Relaxed surfaces of SnIrO4 (P21/c)

Miller indices refer to the conventional cell with roughly a = 5.6 Å, b = 4.6 Å, c = 5.5 Å, beta = 110.5°. A slab's termination, or an adsorbate's site, needn't be the most stable one. Unless it was free, the lattice is the bulk crystal's, which may come from another functional.

A (11-1) slab (16 Ir, 64 O and 16 Sn atoms), relaxed in r2SCAN:
96
Lattice="6.408 0 0 0.0726 13.0747 0 0 0 26.7237" pbc="T T F"
O 3.359 3.158 7.202
O 6.301 3.261 7.164
O 0.192 9.695 7.202
O 3.133 9.798 7.164
O 1.664 5.31 8.243
O 4.904 11.847 8.243
Sn 1.629 3.232 8.266
Sn 4.869 9.77 8.266
O 1.643 1.161 8.381
Ir 4.843 3.234 8.427
O 4.812 5.215 8.397
O 4.884 7.698 8.381
Ir 1.675 9.772 8.427
O 1.644 11.752 8.397
O 4.881 1.258 8.457
Ir 3.264 6.503 8.532
O 1.713 7.795 8.457
Ir 0.096 13.04 8.532
Sn 0.074 6.494 8.562
Sn 3.314 13.032 8.562
O 0.06 3.283 9.648
O 3.3 9.82 9.648
O 3.278 3.248 9.719
O 0.11 9.786 9.719
O 0.081 6.408 10.541
O 3.237 6.511 10.469
O 3.321 12.945 10.541
O 6.477 13.048 10.469
O 1.685 1.977 11.642
O 4.926 8.514 11.642
O 4.809 1.931 11.719
Sn 0.069 3.217 11.668
Ir 3.261 3.226 11.676
O 1.726 4.52 11.708
O 1.641 8.468 11.719
Ir 0.093 9.764 11.676
Sn 3.31 9.755 11.668
O 4.966 11.057 11.708
O 4.855 4.457 11.769
Ir 1.688 6.494 11.752
Sn 4.901 6.489 11.814
O 1.687 10.994 11.769
Sn 1.733 13.026 11.814
Ir 4.928 13.031 11.752
O 0.035 0.022 13.001
O 3.275 6.559 13.001
O 0.17 6.483 13.058
O 3.41 13.02 13.058
O 0.12 3.155 13.723
O 3.227 3.221 13.658
O 3.36 9.692 13.723
O 0.059 9.758 13.658
Sn 4.896 3.212 14.908
O 4.939 5.244 14.946
Sn 1.728 9.75 14.908
O 1.772 11.781 14.946
O 1.759 1.238 15.008
Ir 1.702 3.216 14.972
O 1.659 5.185 15.011
Ir 0.132 6.478 15.039
O 4.999 7.775 15.008
Ir 4.943 9.753 14.972
O 4.899 11.723 15.011
Ir 3.372 13.015 15.039
O 4.879 1.189 15.073
Sn 3.324 6.486 15.058
O 1.711 7.727 15.073
Sn 0.156 13.024 15.058
O 3.306 3.298 16.182
O 0.138 9.835 16.182
O 0.147 3.172 16.254
O 3.387 9.71 16.254
O 0.116 6.463 17.003
O 3.356 13.001 17.003
O 3.328 6.424 17.076
O 0.161 12.962 17.076
Ir 0.115 3.202 18.185
Sn 3.306 3.215 18.164
Ir 3.356 9.74 18.185
Sn 0.139 9.752 18.164
O 1.661 1.913 18.28
O 4.901 2.009 18.342
O 4.983 4.489 18.322
Ir 4.946 6.471 18.301
O 1.734 8.546 18.342
O 4.901 8.45 18.28
O 1.815 11.027 18.322
Ir 1.778 13.008 18.301
O 1.714 4.396 18.46
Sn 1.752 6.475 18.458
O 4.954 10.934 18.46
Sn 4.992 13.012 18.458
O 3.184 0.013 19.523
O 6.424 6.55 19.523
O 3.473 6.427 19.564
O 0.305 12.964 19.564

A (100) slab (8 Ir, 32 O and 8 Sn atoms), relaxed in r2SCAN with the first 24 atoms held:
48
Lattice="4.6328 0 0 0 11.1907 0 0 0 23.8165" pbc="T T F"
O 3.808 1.959 9.745
O 3.143 4.755 9.744
O 3.808 7.554 9.745
O 3.143 10.35 9.744
Sn 2.317 0.829 10.559
Sn 0.001 3.629 10.559
Sn 2.317 6.424 10.559
Sn 0.001 9.224 10.559
O 1.491 2.499 11.374
O 0.827 5.298 11.374
O 1.491 8.094 11.374
O 0.827 10.894 11.374
O 3.24 1.016 12.445
O 3.707 3.816 12.442
O 3.24 6.611 12.445
O 3.707 9.411 12.442
Ir 2.316 2.643 13.2
Ir 0 5.443 13.201
Ir 2.316 8.238 13.2
Ir 0 11.038 13.201
O 0.923 1.475 13.956
O 1.391 4.269 13.959
O 0.923 7.07 13.956
O 1.391 9.865 13.959
O 3.671 0.233 7.226
O 3.274 3.027 7.229
O 3.671 5.828 7.226
O 3.274 8.622 7.229
Ir 4.523 1.761 7.941
Ir 2.426 4.56 7.939
Ir 4.523 7.357 7.941
Ir 2.426 10.156 7.939
O 1.384 0.591 8.678
O 0.933 3.389 8.678
O 1.384 6.186 8.678
O 0.933 8.985 8.678
O 3.15 2.793 15.075
O 3.8 5.593 15.075
O 3.15 8.389 15.075
O 3.8 11.188 15.075
Sn 0.156 1.677 15.834
Sn 2.163 4.473 15.834
Sn 0.156 7.272 15.834
Sn 2.163 10.068 15.834
O 1.549 0.518 16.713
O 0.77 3.315 16.717
O 1.549 6.113 16.713
O 0.77 8.911 16.717

A (10-1) slab (8 Ir, 32 O and 8 Sn atoms), relaxed in r2SCAN:
48
Lattice="4.6328 0 0 0 6.408 0 0 0 32.2945" pbc="T T F"
O 0.667 1.757 7.061
O 0.772 4.709 7.09
Sn 0.106 0.006 7.985
Ir 0.049 3.213 8.134
O 3.725 4.79 8.903
O 3.697 1.631 8.978
O 1.5 0.018 9.445
O 1.381 3.151 9.497
Ir 2.328 1.598 10.376
Sn 2.354 4.839 10.403
O 3.256 0.081 11.299
O 3.158 3.206 11.289
O 0.83 4.854 11.747
O 0.938 1.58 11.785
Ir 0.017 0.037 12.69
Sn 0.018 3.237 12.688
O 3.825 1.622 13.608
O 3.725 4.893 13.595
O 1.51 3.272 14.076
O 1.41 6.4 14.082
Sn 2.331 1.653 14.995
Ir 2.333 4.856 14.997
O 3.158 0.039 15.912
O 3.255 3.315 15.909
O 0.842 1.69 16.383
O 0.939 4.821 16.386
Sn 0.015 0.075 17.3
Ir 0.016 3.28 17.298
O 3.726 1.737 18.213
O 3.827 4.865 18.219
O 1.509 0.107 18.687
O 1.409 3.243 18.699
Ir 2.333 1.691 19.604
Sn 2.334 4.9 19.606
O 3.254 0.149 20.509
O 3.147 3.283 20.548
O 0.939 1.647 20.995
O 0.841 4.93 21.005
Ir 0.012 0.131 21.919
Sn 0.037 3.298 21.891
O 3.817 1.711 22.849
O 3.697 4.986 22.797
O 1.38 0.097 23.316
O 1.408 3.346 23.391
Ir 2.366 4.923 24.16
Sn 2.422 1.722 24.309
O 3.088 3.427 25.205
O 2.983 6.379 25.233

A (010) slab (12 Ir, 48 O and 12 Sn atoms), relaxed in r2SCAN:
72
Lattice="6.408 0 0 0.0726 9.2246 0 0 0 27.7507" pbc="T T F"
O 0.024 1.588 7.106
O 2.975 1.591 7.056
O 3.264 6.2 7.106
O 6.215 6.203 7.056
Sn 4.735 2.18 7.98
Sn 1.567 6.792 7.98
Ir 1.552 2.265 8.15
Ir 4.792 6.877 8.15
O 3.227 3.183 8.948
O 6.467 7.795 8.948
O 0.053 3.269 8.97
O 3.294 7.881 8.97
O 1.652 0.912 9.49
O 4.799 0.876 9.54
O 1.632 5.489 9.54
O 4.892 5.524 9.49
Ir 0.042 4.607 10.389
Sn 3.227 4.556 10.413
Ir 3.282 9.22 10.389
Sn 6.467 9.168 10.413
O 1.566 3.667 11.321
O 4.87 3.717 11.257
O 1.702 8.33 11.257
O 4.806 8.279 11.321
O 3.177 1.381 11.797
O 6.418 5.993 11.797
O 0.022 1.372 11.872
O 3.262 5.985 11.872
Ir 1.616 2.28 12.715
Sn 4.823 2.292 12.72
Sn 1.655 6.904 12.72
Ir 4.856 6.892 12.715
O 3.2 3.206 13.537
O 6.441 7.818 13.537
O 0.079 3.193 13.642
O 3.319 7.805 13.642
O 1.658 0.882 14.108
O 4.899 5.494 14.108
O 4.792 0.908 14.221
O 1.624 5.52 14.221
Ir 0.04 4.584 15.033
Sn 3.239 4.59 15.033
Ir 3.28 9.196 15.033
Sn 6.479 9.202 15.033
O 4.853 3.668 15.859
O 1.685 8.28 15.859
O 1.6 3.681 15.959
O 4.84 8.293 15.959
O 3.16 1.353 16.439
O 6.4 5.965 16.439
O 0.046 1.378 16.531
O 3.287 5.99 16.531
Sn 4.817 2.261 17.321
Sn 1.649 6.873 17.321
Ir 1.634 2.283 17.378
Ir 4.874 6.895 17.378
O 3.234 3.193 18.203
O 0.084 3.274 18.21
O 0.066 7.806 18.203
O 3.324 7.886 18.21
O 1.661 0.923 18.778
O 4.902 5.536 18.778
O 4.841 0.979 18.911
O 1.673 5.591 18.911
Ir 0.091 4.558 19.611
Ir 3.332 9.17 19.611
Sn 3.267 4.491 19.758
Sn 0.099 9.104 19.758
O 5.03 3.888 20.641
O 1.862 8.5 20.641
O 1.581 3.825 20.663
O 4.822 8.437 20.663
